Crystal record: MgRh4Ge6 (I-42m)

The starting structure is a guess, made by putting other elements into another crystal's structure, and relaxing or resizing it with learned potentials.

r2SCAN: meta-GGA DFT (our DFT code), gave the structure
HSE06: hybrid DFT (our DFT code), at the r2SCAN geometry
PBEsol: plane-wave DFT (our DFT code), relaxed for itself

Computing times, on virtual CPUs of a shared AMD EPYC server
Method | k-points | One run
r2SCAN (our DFT code) | 6×6×6 | 84 s on 1 CPU
r2SCAN (VASP) | 6×6×6 | not given
PBEsol (our DFT code) | 6×6×6 | 55 s on 1 CPU
r2SCAN+SOC (our DFT code) | 6×6×6 | 2 min on 2 CPUs
HSE06 (our DFT code) | 6×6×6 | 2.1 min on 8 CPUs
One run is the wall time to compute the 11-atom cell from scratch, at fixed geometry with those k-points, plus any analysis of its bands, orbitals and charges, which differs between methods.

HSE06 tends to make a metal's bands too wide and its moments too large, so a GGA is often nearer to measurement. The density of states is a broadened average over interpolated bands, and can be 20% or more from the value at the Fermi level itself.

The crystal is tetragonal (I-42m). Its primitive cell in POSCAR format:
MgRh4Ge6
1.0
-3.2184 3.2184 4.5274
3.2184 -3.2184 4.5274
3.2184 3.2184 -4.5274
Mg Ge Rh
1 6 4
Direct
0 0 0
0.5 0 0.5
0 0.5 0.5
0.8624 0.8624 0.3182
0.1376 0.4558 0
0.5442 0.5442 0.6818
0.4558 0.1376 0
0.6085 0.6085 0.3787
0.3915 0.7702 0
0.2298 0.2298 0.6213
0.7702 0.3915 0

Property | Method and value
Formation energy (eV/atom) | r2SCAN gives −0.456, PBEsol gives −0.496
Volume per atom (Å³) | r2SCAN gives 17.05, PBEsol gives 16.88
Bulk modulus (GPa) | PBEsol gives 146
Density of states within 0.4 eV of E_F (states/eV per atom) | r2SCAN gives 0.21, HSE06 gives 0.16, PBEsol gives 0.24
Shear modulus (GPa) | PBEsol gives 69
Debye temperature from elasticity (K) | PBEsol gives 384

It has no band gap in r2SCAN, and the states at the Fermi level are mainly Ge p and Rh d. It has none in HSE06 either.

At 0 K, PBEsol finds no imaginary vibration at the zone centre.